Relaxed structures from a DFT study of the bcc W(110) / 12.3 H atoms per nm² / bcc W(110) junction

They can include metastable forms and reference structures, such as a clean host or a free molecule. Learned potentials proposed many of the starting structures, and made any amorphous part.

The stack (H7W79), relaxed in r2SCAN under constraints:
86
Lattice="7.7624 0 0 2.5875 7.3185 0 0 0 34" pbc="T T F"
W 3.881 0 6.5
W 1.294 0.915 6.5
W 6.469 1.83 6.5
W 3.881 2.744 6.5
W 1.294 3.659 6.5
W 6.469 4.574 6.5
W 3.881 5.489 6.5
W 9.056 6.404 6.5
W 0 0 8.741
W 5.175 0.915 8.741
W 2.587 1.83 8.741
W 7.762 2.744 8.741
W 5.175 3.659 8.741
W 2.587 4.574 8.741
W 7.762 5.489 8.741
W 5.175 6.404 8.741
W 3.882 0 10.983
W 1.295 0.913 10.986
W 6.467 1.829 10.986
W 3.881 2.743 10.992
W 1.295 3.66 10.985
W 6.468 4.575 10.987
W 3.882 5.488 10.983
W 9.056 6.404 10.992
W 5.178 0.917 13.237
W 2.593 1.827 13.219
W 7.76 2.746 13.211
W 5.173 3.661 13.226
W 2.587 4.574 13.231
W 7.761 5.495 13.225
W 5.175 6.404 13.23
W 2.588 7.312 13.222
W 1.309 0.882 15.448
W 1.314 3.687 15.429
W 3.877 0.002 15.475
W 6.449 1.824 15.46
W 3.889 2.74 15.48
W 6.447 4.604 15.459
W 3.88 5.488 15.479
W 9.055 6.403 15.485
H 8.076 2.297 16.239
H 6.982 3.884 17.102
H 1.509 3.164 17.196
H 6.793 1.66 17.392
W 2.617 1.81 17.749
W 5.144 3.685 17.749
W 7.734 5.556 17.748
W 5.133 0.906 17.753
W 2.615 4.62 17.76
W 5.16 6.416 17.751
W 2.584 7.31 17.752
H 8.563 4.043 18.341
H 0.766 1.696 18.383
H 6.721 3.209 18.804
W 3.854 0.019 20.024
W 1.278 0.927 20.037
W 3.853 2.765 20.018
W 3.863 5.517 20.023
W 9.031 6.438 20.027
W 6.43 1.831 20.056
W 9.06 3.694 20.081
W 6.432 4.607 20.054
W 7.743 0.023 22.274
W 5.155 0.943 22.261
W 2.569 1.851 22.275
W 7.74 2.769 22.277
W 5.147 3.689 22.274
W 2.562 4.6 22.264
W 7.739 5.523 22.278
W 5.153 6.432 22.268
W 3.857 0.028 24.517
W 1.27 0.943 24.517
W 6.445 1.858 24.517
W 3.857 2.773 24.517
W 9.032 3.687 24.517
W 6.445 4.602 24.517
W 3.857 5.517 24.517
W 9.032 6.432 24.517
W 7.739 0.028 26.757
W 5.151 0.943 26.757
W 2.564 1.858 26.757
W 7.739 2.773 26.757
W 5.151 3.687 26.757
W 2.564 4.602 26.757
W 7.739 5.517 26.757
W 5.151 6.432 26.757

The stack (H7W79), relaxed in r2SCAN under constraints:
86
Lattice="7.7624 0 0 2.5875 7.3185 0 0 0 34" pbc="T T F"
W 3.881 0 6.5
W 1.294 0.915 6.5
W 6.469 1.83 6.5
W 3.881 2.744 6.5
W 1.294 3.659 6.5
W 6.469 4.574 6.5
W 3.881 5.489 6.5
W 9.056 6.404 6.5
W 0 0 8.741
W 5.175 0.915 8.741
W 2.587 1.83 8.741
W 7.762 2.744 8.741
W 5.175 3.659 8.741
W 2.587 4.574 8.741
W 7.762 5.489 8.741
W 5.175 6.404 8.741
W 3.881 0 10.992
W 1.293 0.915 10.982
W 6.469 1.829 10.986
W 3.88 2.744 10.989
W 1.294 3.66 10.992
W 6.467 4.573 10.986
W 3.88 5.489 10.987
W 9.057 6.404 10.982
W 0.001 0 13.228
W 5.178 0.908 13.223
W 2.591 1.831 13.236
W 7.767 2.737 13.221
W 5.175 3.655 13.222
W 2.58 4.577 13.223
W 7.759 5.487 13.232
W 5.172 6.41 13.218
W 3.866 2.719 15.443
W 6.497 4.583 15.418
W 3.869 5.494 15.448
W 3.88 0.007 15.474
W 1.29 0.907 15.475
W 6.476 1.817 15.466
W 9.052 3.652 15.482
W 9.062 6.406 15.477
H 4.158 4.088 16.697
H 5.962 2.584 17.117
H 5.994 4.926 17.153
W 5.193 0.879 17.742
W 2.568 1.791 17.742
W 7.815 2.699 17.745
W 2.58 4.572 17.746
W 7.814 5.506 17.732
W 5.168 6.443 17.746
W 2.595 7.303 17.745
H 4.227 2.545 18.103
H 6.71 4.055 18.302
H 4.418 4.77 18.4
H 5.517 3.176 19.262
W 1.313 0.889 20.024
W 3.885 2.71 20.039
W 1.326 3.626 20.02
W 3.882 5.492 20.043
W 9.078 6.374 20.02
W 6.492 7.288 20.016
W 6.509 1.765 20.056
W 6.51 4.573 20.07
W 5.199 0.881 22.275
W 2.615 1.803 22.261
W 7.792 2.713 22.277
W 5.197 3.633 22.287
W 2.61 4.547 22.271
W 7.787 5.46 22.266
W 5.198 6.381 22.273
W 2.612 7.29 22.268
W 1.319 0.885 24.517
W 6.494 1.8 24.517
W 3.907 2.715 24.517
W 1.319 3.63 24.517
W 6.494 4.545 24.517
W 3.907 5.459 24.517
W 9.082 6.374 24.517
W 6.494 7.289 24.517
W 5.2 0.885 26.758
W 2.613 1.8 26.758
W 7.788 2.715 26.758
W 5.2 3.63 26.758
W 2.613 4.545 26.758
W 7.788 5.459 26.758
W 5.2 6.374 26.758
W 2.613 7.289 26.758

The stack (H7W79), relaxed in r2SCAN under constraints:
86
Lattice="7.7624 0 0 2.5875 7.3185 0 0 0 34" pbc="T T F"
W 3.881 0 6.5
W 1.294 0.915 6.5
W 6.469 1.83 6.5
W 3.881 2.744 6.5
W 1.294 3.659 6.5
W 6.469 4.574 6.5
W 3.881 5.489 6.5
W 9.056 6.404 6.5
W 0 0 8.741
W 5.175 0.915 8.741
W 2.587 1.83 8.741
W 7.762 2.744 8.741
W 5.175 3.659 8.741
W 2.587 4.574 8.741
W 7.762 5.489 8.741
W 5.175 6.404 8.741
W 3.88 0 10.992
W 1.294 0.915 10.989
W 6.468 1.831 10.986
W 3.882 2.745 10.982
W 1.294 3.66 10.992
W 6.468 4.574 10.982
W 3.882 5.489 10.987
W 9.057 6.405 10.986
W 7.762 0.005 13.222
W 5.17 0.922 13.221
W 2.583 1.829 13.236
W 7.759 2.751 13.223
W 5.174 3.659 13.228
W 2.59 4.568 13.218
W 7.766 5.491 13.232
W 5.182 6.401 13.223
W 1.309 0.941 15.444
W 3.893 5.484 15.449
W 9.027 6.395 15.418
W 3.885 0.007 15.482
W 6.461 1.843 15.466
W 3.885 2.753 15.475
W 1.294 3.653 15.474
W 6.463 4.572 15.477
H 3.605 6.89 16.696
H 6.975 1.076 17.118
H 9.534 6.053 17.152
W 5.122 0.961 17.745
W 2.606 1.869 17.742
W 7.744 2.781 17.742
W 5.167 3.674 17.745
W 2.594 4.535 17.746
W 7.711 5.472 17.732
W 5.183 6.405 17.746
H 0.947 1.115 18.103
H 8.815 6.923 18.301
H 3.344 6.208 18.4
H 7.421 0.483 19.262
W 3.849 0.033 20.02
W 1.29 0.95 20.039
W 3.862 2.771 20.024
W 9.033 3.69 20.016
W 6.447 4.604 20.02
W 3.88 5.486 20.042
W 6.428 1.894 20.056
W 9.015 6.405 20.069
W 7.741 0.027 22.286
W 5.146 0.946 22.277
W 2.56 1.856 22.261
W 7.739 2.778 22.275
W 5.15 3.688 22.268
W 2.565 4.597 22.273
W 7.738 5.518 22.266
W 5.153 6.431 22.271
W 3.856 0.029 24.517
W 1.269 0.944 24.517
W 6.444 1.859 24.517
W 3.856 2.774 24.517
W 9.031 3.689 24.517
W 6.444 4.603 24.517
W 3.856 5.518 24.517
W 9.031 6.433 24.517
W 7.737 0.029 26.758
W 5.15 0.944 26.758
W 2.563 1.859 26.758
W 7.737 2.774 26.758
W 5.15 3.689 26.758
W 2.563 4.603 26.758
W 7.737 5.518 26.758
W 5.15 6.433 26.758

The stack (H7W79), relaxed in r2SCAN under constraints:
86
Lattice="7.7624 0 0 2.5875 7.3185 0 0 0 34" pbc="T T F"
W 3.881 0 6.5
W 1.294 0.915 6.5
W 6.469 1.83 6.5
W 3.881 2.744 6.5
W 1.294 3.659 6.5
W 6.469 4.574 6.5
W 3.881 5.489 6.5
W 9.056 6.404 6.5
W 0 0 8.741
W 5.175 0.915 8.741
W 2.587 1.83 8.741
W 7.762 2.744 8.741
W 5.175 3.659 8.741
W 2.587 4.574 8.741
W 7.762 5.489 8.741
W 5.175 6.404 8.741
W 3.882 0.001 10.993
W 1.295 0.916 10.984
W 6.471 1.828 10.987
W 3.88 2.743 10.985
W 1.293 3.658 10.994
W 6.47 4.575 10.985
W 3.88 5.491 10.985
W 9.058 6.404 10.983
W 0.003 0.001 13.229
W 5.177 0.913 13.224
W 2.595 1.833 13.242
W 7.77 2.741 13.222
W 5.169 3.66 13.209
W 2.586 4.577 13.225
W 7.76 5.491 13.232
W 5.172 6.416 13.219
W 6.451 4.623 15.397
W 3.888 0.002 15.488
W 1.291 0.909 15.48
W 6.49 1.806 15.459
W 3.873 2.733 15.471
W 1.327 3.645 15.471
W 3.861 5.515 15.458
W 9.059 6.411 15.477
H 5.565 3.217 16.321
H 7.657 4.092 16.651
H 4.399 4.758 17.083
H 4.211 2.558 17.403
W 5.165 6.428 17.745
W 5.182 0.895 17.757
W 2.551 1.792 17.757
W 7.803 2.674 17.796
W 2.579 4.581 17.759
W 7.789 5.549 17.794
W 2.586 7.305 17.757
H 6.098 4.79 18.155
H 5.939 2.615 18.418
H 4.182 4.102 18.809
W 3.868 0.003 20.026
W 1.285 0.901 20.032
W 6.467 1.815 20.043
W 9.043 3.655 20.022
W 9.056 6.406 20.031
W 3.853 2.716 20.057
W 6.477 4.579 20.055
W 3.865 5.494 20.052
W 5.165 0.907 22.275
W 2.579 1.828 22.262
W 7.755 2.738 22.275
W 5.167 3.655 22.274
W 2.572 4.574 22.274
W 7.746 5.483 22.259
W 5.165 6.405 22.277
W 10.341 7.316 22.269
W 1.283 0.913 24.516
W 6.458 1.828 24.516
W 3.871 2.742 24.516
W 9.046 3.657 24.516
W 6.458 4.572 24.516
W 3.871 5.487 24.516
W 9.046 6.402 24.516
W 6.458 7.316 24.516
W 5.165 0.913 26.757
W 2.577 1.828 26.757
W 7.752 2.742 26.757
W 5.165 3.657 26.757
W 2.577 4.572 26.757
W 7.752 5.487 26.757
W 5.165 6.402 26.757
W 10.34 7.316 26.757

The stack (H7W79), relaxed in r2SCAN under constraints:
86
Lattice="7.7624 0 0 2.5875 7.3185 0 0 0 34" pbc="T T F"
W 3.881 0 6.5
W 1.294 0.915 6.5
W 6.469 1.83 6.5
W 3.881 2.744 6.5
W 1.294 3.659 6.5
W 6.469 4.574 6.5
W 3.881 5.489 6.5
W 9.056 6.404 6.5
W 0 0 8.741
W 5.175 0.915 8.741
W 2.587 1.83 8.741
W 7.762 2.744 8.741
W 5.175 3.659 8.741
W 2.587 4.574 8.741
W 7.762 5.489 8.741
W 5.175 6.404 8.741
W 3.882 0.001 10.991
W 1.293 0.913 10.984
W 6.469 1.829 10.987
W 3.88 2.743 10.985
W 1.294 3.657 10.991
W 6.47 4.575 10.984
W 3.88 5.49 10.987
W 9.058 6.404 10.984
W 7.762 0.004 13.233
W 5.176 0.909 13.224
W 2.587 1.826 13.232
W 7.769 2.741 13.22
W 5.175 3.656 13.209
W 2.588 4.576 13.227
W 7.771 5.491 13.223
W 5.174 6.405 13.228
W 6.502 4.597 15.423
W 3.873 0 15.484
W 1.282 0.92 15.48
W 6.475 1.811 15.464
W 3.86 2.727 15.453
W 1.3 3.662 15.48
W 3.857 5.521 15.462
W 9.05 6.41 15.484
H 4.967 3.981 16.187
H 6.586 4.009 17.155
H 4.256 4.981 17.247
H 4.247 2.574 17.334
W 5.156 0.931 17.747
W 7.761 2.745 17.745
W 7.726 0.037 17.76
W 2.541 1.851 17.757
W 2.51 4.62 17.764
W 7.759 5.541 17.762
W 5.136 6.518 17.765
H 5.957 4.975 18.324
H 5.914 2.63 18.383
H 4.099 4.131 18.815
W 3.838 0.056 20.036
W 1.246 0.958 20.029
W 6.43 1.864 20.038
W 9.001 3.698 20.026
W 9.013 6.453 20.027
W 3.82 2.768 20.061
W 6.446 4.63 20.078
W 3.821 5.545 20.066
W 7.716 0.049 22.273
W 5.132 0.958 22.279
W 2.544 1.879 22.268
W 7.72 2.788 22.28
W 5.131 3.705 22.282
W 2.535 4.625 22.279
W 7.713 5.536 22.269
W 5.128 6.459 22.283
W 3.833 0.051 24.522
W 1.246 0.965 24.522
W 6.421 1.88 24.522
W 3.833 2.795 24.522
W 9.008 3.71 24.522
W 6.421 4.625 24.522
W 3.833 5.54 24.522
W 9.008 6.454 24.522
W 7.714 0.051 26.763
W 5.127 0.965 26.763
W 2.539 1.88 26.763
W 7.714 2.795 26.763
W 5.127 3.71 26.763
W 2.539 4.625 26.763
W 7.714 5.54 26.763
W 5.127 6.454 26.763

The stack (H7W79), relaxed in r2SCAN under constraints:
86
Lattice="7.7624 0 0 2.5875 7.3185 0 0 0 34" pbc="T T F"
W 3.881 0 6.5
W 1.294 0.915 6.5
W 6.469 1.83 6.5
W 3.881 2.744 6.5
W 1.294 3.659 6.5
W 6.469 4.574 6.5
W 3.881 5.489 6.5
W 9.056 6.404 6.5
W 0 0 8.741
W 5.175 0.915 8.741
W 2.587 1.83 8.741
W 7.762 2.744 8.741
W 5.175 3.659 8.741
W 2.587 4.574 8.741
W 7.762 5.489 8.741
W 5.175 6.404 8.741
W 3.883 0.001 10.984
W 1.296 0.915 10.986
W 6.471 1.83 10.988
W 3.882 2.743 10.992
W 1.296 3.659 10.986
W 6.468 4.575 10.986
W 3.883 5.49 10.981
W 9.058 6.405 10.992
W 5.182 0.919 13.242
W 2.6 1.822 13.218
W 7.763 2.745 13.223
W 5.172 3.661 13.22
W 2.59 4.573 13.229
W 7.762 5.497 13.216
W 5.175 6.408 13.229
W 2.591 7.317 13.222
W 1.356 3.639 15.417
W 6.407 4.586 15.449
W 3.873 0.008 15.48
W 1.309 0.897 15.456
W 6.465 1.827 15.468
W 3.889 2.744 15.489
W 3.877 5.493 15.479
W 9.076 6.432 15.471
H 8.087 4.964 16.141
H 1.003 2.296 16.704
H 6.765 3.303 16.761
H 6.852 1.571 17.366
W 5.127 0.896 17.76
W 2.593 1.825 17.751
W 5.143 3.687 17.755
W 2.604 4.604 17.763
W 7.724 5.57 17.823
W 5.162 6.412 17.751
W 2.593 7.301 17.755
H 8.656 3.897 18.152
H 0.718 1.737 18.472
H 6.755 3.238 18.76
W 3.852 0.017 20.032
W 1.287 0.918 20.042
W 6.432 1.827 20.046
W 3.855 2.757 20.011
W 9.051 3.684 20.047
W 6.438 4.599 20.045
W 3.866 5.507 20.02
W 9.04 6.429 20.033
W 7.745 0.015 22.27
W 5.157 0.937 22.255
W 2.569 1.847 22.27
W 7.743 2.763 22.268
W 5.149 3.681 22.268
W 2.562 4.589 22.253
W 7.741 5.512 22.272
W 5.155 6.422 22.264
W 3.86 0.022 24.511
W 1.273 0.937 24.511
W 6.447 1.852 24.511
W 3.86 2.766 24.511
W 9.035 3.681 24.511
W 6.447 4.596 24.511
W 3.86 5.511 24.511
W 9.035 6.426 24.511
W 7.741 0.022 26.751
W 5.154 0.937 26.751
W 2.566 1.852 26.751
W 7.741 2.766 26.751
W 5.154 3.681 26.751
W 2.566 4.596 26.751
W 7.741 5.511 26.751
W 5.154 6.426 26.751

The stack (H7W79), relaxed in r2SCAN under constraints:
86
Lattice="7.7624 0 0 2.5875 7.3185 0 0 0 34" pbc="T T F"
W 3.881 0 6.5
W 1.294 0.915 6.5
W 6.469 1.83 6.5
W 3.881 2.744 6.5
W 1.294 3.659 6.5
W 6.469 4.574 6.5
W 3.881 5.489 6.5
W 9.056 6.404 6.5
W 0 0 8.741
W 5.175 0.915 8.741
W 2.587 1.83 8.741
W 7.762 2.744 8.741
W 5.175 3.659 8.741
W 2.587 4.574 8.741
W 7.762 5.489 8.741
W 5.175 6.404 8.741
W 3.881 0 10.984
W 1.297 0.915 10.986
W 6.47 1.83 10.987
W 3.881 2.743 10.993
W 1.294 3.659 10.988
W 6.467 4.574 10.987
W 3.882 5.488 10.982
W 9.055 6.404 10.99
W 5.179 0.919 13.236
W 2.596 1.83 13.228
W 7.762 2.744 13.226
W 5.172 3.663 13.225
W 2.586 4.57 13.233
W 7.759 5.493 13.218
W 5.174 6.405 13.229
W 2.595 7.315 13.212
W 6.452 1.823 15.449
W 9.05 6.423 15.424
W 1.306 0.898 15.454
W 3.893 2.744 15.487
W 1.31 3.668 15.458
W 6.454 4.589 15.46
W 3.892 5.487 15.468
W 6.463 7.315 15.477
H 1.039 2.289 16.714
H 7.486 3.753 16.754
H 9.392 5.937 17.171
H 6.834 1.661 17.344
W 5.138 0.901 17.741
W 2.608 1.806 17.749
W 5.16 3.665 17.744
W 5.172 6.401 17.749
W 0.035 0.031 17.767
W 2.677 4.556 17.783
W 7.7 5.5 17.769
H 8.708 3.892 18.193
H 0.71 1.738 18.491
H 6.78 3.22 18.766
W 3.877 -0.001 20.02
W 1.305 0.906 20.05
W 6.448 1.812 20.046
W 3.878 2.738 20.013
W 6.45 4.577 20.039
W 3.889 5.499 20.028
W 9.052 6.413 20.028
W 1.312 3.67 20.051
W 7.761 -0.001 22.27
W 5.175 0.919 22.255
W 2.59 1.83 22.269
W 7.76 2.747 22.268
W 5.167 3.665 22.267
W 2.582 4.574 22.255
W 7.758 5.496 22.268
W 5.174 6.406 22.263
W 3.878 0.005 24.51
W 1.291 0.919 24.51
W 6.465 1.834 24.51
W 3.878 2.749 24.51
W 9.053 3.664 24.51
W 6.466 4.579 24.51
W 3.878 5.493 24.51
W 9.053 6.408 24.51
W 7.759 0.005 26.751
W 5.172 0.919 26.751
W 2.584 1.834 26.751
W 7.759 2.749 26.751
W 5.172 3.664 26.751
W 2.584 4.579 26.751
W 7.759 5.493 26.751
W 5.172 6.408 26.751

The stack (H7W79), relaxed in r2SCAN under constraints:
86
Lattice="7.7624 0 0 2.5875 7.3185 0 0 0 34" pbc="T T F"
W 3.881 0 6.5
W 1.294 0.915 6.5
W 6.469 1.83 6.5
W 3.881 2.744 6.5
W 1.294 3.659 6.5
W 6.469 4.574 6.5
W 3.881 5.489 6.5
W 9.056 6.404 6.5
W 0 0 8.741
W 5.175 0.915 8.741
W 2.587 1.83 8.741
W 7.762 2.744 8.741
W 5.175 3.659 8.741
W 2.587 4.574 8.741
W 7.762 5.489 8.741
W 5.175 6.404 8.741
W 3.883 0 10.992
W 1.295 0.915 10.981
W 6.471 1.829 10.985
W 3.882 2.746 10.988
W 1.296 3.662 10.99
W 6.469 4.574 10.988
W 3.881 5.491 10.987
W 9.057 6.404 10.982
W 0.001 0.001 13.227
W 5.173 0.908 13.216
W 2.59 1.833 13.232
W 7.769 2.743 13.215
W 5.175 3.664 13.224
W 2.584 4.58 13.224
W 7.758 5.486 13.24
W 5.172 6.408 13.221
W 6.463 1.843 15.408
W 3.85 2.735 15.445
W 1.3 0.913 15.465
W 1.301 3.662 15.476
W 6.488 4.594 15.453
W 3.88 5.508 15.455
W 9.064 6.406 15.473
W 6.468 7.315 15.482
H 5.227 2.576 16.697
H 4.46 4.684 17.019
H 6.79 1.406 17.174
H 6.553 4.147 17.367
W 2.553 1.81 17.742
W 2.584 4.599 17.74
W 7.803 5.518 17.742
W 5.184 6.426 17.742
W 5.134 0.889 17.761
W 7.843 2.78 17.77
W 2.625 7.291 17.767
H 3.777 3.203 18.139
H 5.471 2.661 18.751
H 5.101 4.789 18.782
W 3.898 0.013 20.012
W 1.31 0.926 20.023
W 6.504 1.828 20.048
W 3.889 2.749 20.025
W 1.315 3.68 20.021
W 6.514 4.6 20.043
W 3.898 5.521 20.042
W 9.075 6.421 20.017
W 2.613 1.85 22.249
W 0.023 0.013 22.258
W 5.197 0.928 22.263
W 7.79 2.758 22.265
W 5.196 3.674 22.262
W 2.606 4.59 22.262
W 7.779 5.503 22.251
W 5.194 6.426 22.267
W 3.903 0.017 24.505
W 1.315 0.932 24.505
W 6.49 1.847 24.505
W 3.903 2.761 24.505
W 1.315 3.676 24.505
W 6.49 4.591 24.505
W 3.903 5.506 24.505
W 9.078 6.421 24.505
W 0.021 0.017 26.746
W 5.196 0.932 26.746
W 2.609 1.847 26.746
W 7.784 2.761 26.746
W 5.196 3.676 26.746
W 2.609 4.591 26.746
W 7.784 5.506 26.746
W 5.196 6.421 26.746

The stack (H7W79), relaxed in r2SCAN under constraints:
86
Lattice="7.7624 0 0 2.5875 7.3185 0 0 0 34" pbc="T T F"
W 3.881 0 6.5
W 1.294 0.915 6.5
W 6.469 1.83 6.5
W 3.881 2.744 6.5
W 1.294 3.659 6.5
W 6.469 4.574 6.5
W 3.881 5.489 6.5
W 9.056 6.404 6.5
W 0 0 8.741
W 5.175 0.915 8.741
W 2.587 1.83 8.741
W 7.762 2.744 8.741
W 5.175 3.659 8.741
W 2.587 4.574 8.741
W 7.762 5.489 8.741
W 5.175 6.404 8.741
W 3.882 0 10.982
W 1.295 0.914 10.986
W 6.47 1.831 10.987
W 3.882 2.744 10.991
W 1.294 3.659 10.988
W 6.468 4.575 10.986
W 3.881 5.489 10.981
W 9.055 6.404 10.993
W 5.181 0.919 13.236
W 2.595 1.826 13.221
W 7.765 2.743 13.223
W 5.172 3.663 13.221
W 2.585 4.572 13.235
W 7.764 5.497 13.221
W 5.175 6.401 13.226
W 2.592 7.314 13.221
W 6.461 1.817 15.438
W 1.325 3.671 15.444
W 1.304 0.901 15.452
W 3.879 2.749 15.473
W 6.468 4.585 15.452
W 3.886 5.49 15.475
W 9.064 6.406 15.48
W 6.461 7.31 15.463
H 7.685 3.834 16.704
H 0.73 1.709 17.022
H 6.401 2.25 17.331
W 5.13 0.902 17.667
W 2.605 1.809 17.737
W 5.158 3.671 17.743
W 2.623 4.585 17.74
W 7.758 5.491 17.731
W 5.177 6.396 17.736
W 2.603 7.286 17.734
H 1.369 3.225 18.144
H 7.03 3.772 18.456
H 7.852 1.624 18.777
H 5.509 0.445 19.416
W 1.294 0.882 20.041
W 3.884 2.735 20.011
W 1.316 3.649 20.043
W 6.47 4.583 20.039
W 3.899 5.475 20.016
W 9.09 6.334 20.022
W 6.424 7.291 20.031
W 6.481 1.858 20.07
W 5.183 0.904 22.266
W 2.597 1.814 22.271
W 7.773 2.736 22.277
W 5.175 3.649 22.271
W 2.593 4.552 22.257
W 7.766 5.478 22.272
W 5.177 6.389 22.269
W 2.593 7.297 22.271
W 1.301 0.9 24.514
W 6.476 1.815 24.514
W 3.889 2.73 24.514
W 1.301 3.644 24.514
W 6.476 4.559 24.514
W 3.889 5.474 24.514
W 9.063 6.389 24.514
W 6.476 7.304 24.514
W 5.182 0.9 26.755
W 2.595 1.815 26.755
W 7.77 2.73 26.755
W 5.182 3.644 26.755
W 2.595 4.559 26.755
W 7.77 5.474 26.755
W 5.182 6.389 26.755
W 2.595 7.304 26.755

The stack (H7W79), relaxed in r2SCAN under constraints:
86
Lattice="7.7624 0 0 2.5875 7.3185 0 0 0 34" pbc="T T F"
W 3.881 0 6.5
W 1.294 0.915 6.5
W 6.469 1.83 6.5
W 3.881 2.744 6.5
W 1.294 3.659 6.5
W 6.469 4.574 6.5
W 3.881 5.489 6.5
W 9.056 6.404 6.5
W 0 0 8.741
W 5.175 0.915 8.741
W 2.587 1.83 8.741
W 7.762 2.744 8.741
W 5.175 3.659 8.741
W 2.587 4.574 8.741
W 7.762 5.489 8.741
W 5.175 6.404 8.741
W 1.293 0.916 10.991
W 6.468 1.83 10.982
W 3.882 2.743 10.987
W 1.294 3.66 10.987
W 6.468 4.572 10.991
W 3.881 5.488 10.988
W 9.054 6.404 10.986
W 6.469 7.317 10.981
W 7.76 0.007 13.221
W 5.173 0.916 13.227
W 2.589 1.826 13.218
W 7.768 2.749 13.239
W 5.181 3.656 13.222
W 2.584 4.576 13.225
W 7.758 5.493 13.222
W 5.17 6.401 13.232
W 9.037 3.649 15.447
W 3.902 5.513 15.442
W 3.878 0.001 15.464
W 1.296 0.915 15.469
W 6.459 1.827 15.47
W 3.885 2.74 15.451
W 6.47 4.577 15.482
W 9.041 6.417 15.451
H 3.577 4.132 16.7
H 9.607 5.592 17.023
H 1.653 3.453 17.341
W 0.029 0.006 17.694
W 5.124 0.932 17.701
W 2.575 1.809 17.742
W 7.72 2.731 17.728
W 5.178 3.655 17.744
W 7.735 5.489 17.736
W 5.202 6.426 17.742
H 3.516 5.682 18.141
H 3.292 3.54 18.461
H 9.34 5.02 18.8
H 6.456 0.443 18.881
W 3.859 0.005 20.022
W 1.279 0.917 20.017
W 3.868 2.73 20.034
W 9.016 3.628 20.05
W 6.439 4.58 20.007
W 3.879 5.5 20.042
W 6.445 1.871 20.052
W 9.024 6.366 20.083
W 7.741 0.006 22.275
W 5.151 0.915 22.266
W 2.566 1.826 22.27
W 7.745 2.749 22.265
W 5.153 3.659 22.271
W 2.57 4.571 22.272
W 7.73 5.489 22.278
W 5.147 6.401 22.255
W 3.857 0.001 24.515
W 1.27 0.915 24.515
W 6.445 1.83 24.515
W 3.857 2.745 24.515
W 9.032 3.66 24.515
W 6.445 4.575 24.515
W 3.857 5.489 24.515
W 9.032 6.404 24.515
W 7.739 0.001 26.755
W 5.151 0.915 26.755
W 2.564 1.83 26.755
W 7.739 2.745 26.755
W 5.151 3.66 26.755
W 2.564 4.575 26.755
W 7.739 5.489 26.755
W 5.151 6.404 26.755

The stack (H7W79), relaxed in r2SCAN under constraints:
86
Lattice="7.7624 0 0 2.5875 7.3185 0 0 0 34" pbc="T T F"
W 3.881 0 6.5
W 1.294 0.915 6.5
W 6.469 1.83 6.5
W 3.881 2.744 6.5
W 1.294 3.659 6.5
W 6.469 4.574 6.5
W 3.881 5.489 6.5
W 9.056 6.404 6.5
W 0 0 8.741
W 5.175 0.915 8.741
W 2.587 1.83 8.741
W 7.762 2.744 8.741
W 5.175 3.659 8.741
W 2.587 4.574 8.741
W 7.762 5.489 8.741
W 5.175 6.404 8.741
W 1.293 0.921 10.985
W 6.472 1.833 10.982
W 3.88 2.742 10.981
W 1.299 3.664 11.002
W 6.474 4.572 10.985
W 3.877 5.49 10.987
W 9.055 6.405 10.982
W 6.463 7.314 10.989
W 7.752 0.015 13.219
W 5.187 0.902 13.177
W 2.578 1.831 13.237
W 7.752 2.743 13.234
W 5.184 3.661 13.205
W 2.569 4.568 13.209
W 7.767 5.487 13.25
W 5.195 6.431 13.203
H 4.858 5.038 14.451
H 3.136 6.52 14.797
H 4.835 1.412 14.909
H 2.93 4.403 15.121
W 1.281 0.944 15.512
W 6.507 1.847 15.535
W 3.834 2.786 15.542
W 9.006 3.642 15.511
W 6.469 4.567 15.512
W 9.032 6.409 15.513
W 6.459 7.304 15.541
H 4.772 6.6 15.924
H 4.588 4.479 16.234
H 2.86 5.939 16.554
W 7.735 0.013 17.805
W 5.162 0.924 17.792
W 2.565 1.838 17.78
W 7.744 2.75 17.791
W 5.167 3.652 17.803
W 2.544 4.558 17.813
W 7.738 5.491 17.773
W 5.169 6.416 17.814
W 3.854 0.004 20.018
W 1.27 0.928 20.036
W 6.449 1.837 20.029
W 3.86 2.746 20.034
W 9.039 3.67 20.023
W 6.45 4.578 20.035
W 3.861 5.495 20.032
W 9.028 6.415 20.033
W 7.741 0.01 22.269
W 5.154 0.923 22.273
W 2.567 1.837 22.264
W 7.741 2.754 22.274
W 5.155 3.667 22.27
W 2.566 4.583 22.268
W 7.742 5.499 22.264
W 5.153 6.412 22.269
W 3.861 0.008 24.515
W 1.274 0.923 24.515
W 6.448 1.838 24.515
W 3.861 2.753 24.515
W 9.036 3.668 24.515
W 6.448 4.582 24.515
W 3.861 5.497 24.515
W 9.036 6.412 24.515
W 7.742 0.008 26.755
W 5.155 0.923 26.755
W 2.567 1.838 26.755
W 7.742 2.753 26.755
W 5.155 3.668 26.755
W 2.567 4.582 26.755
W 7.742 5.497 26.755
W 5.155 6.412 26.755
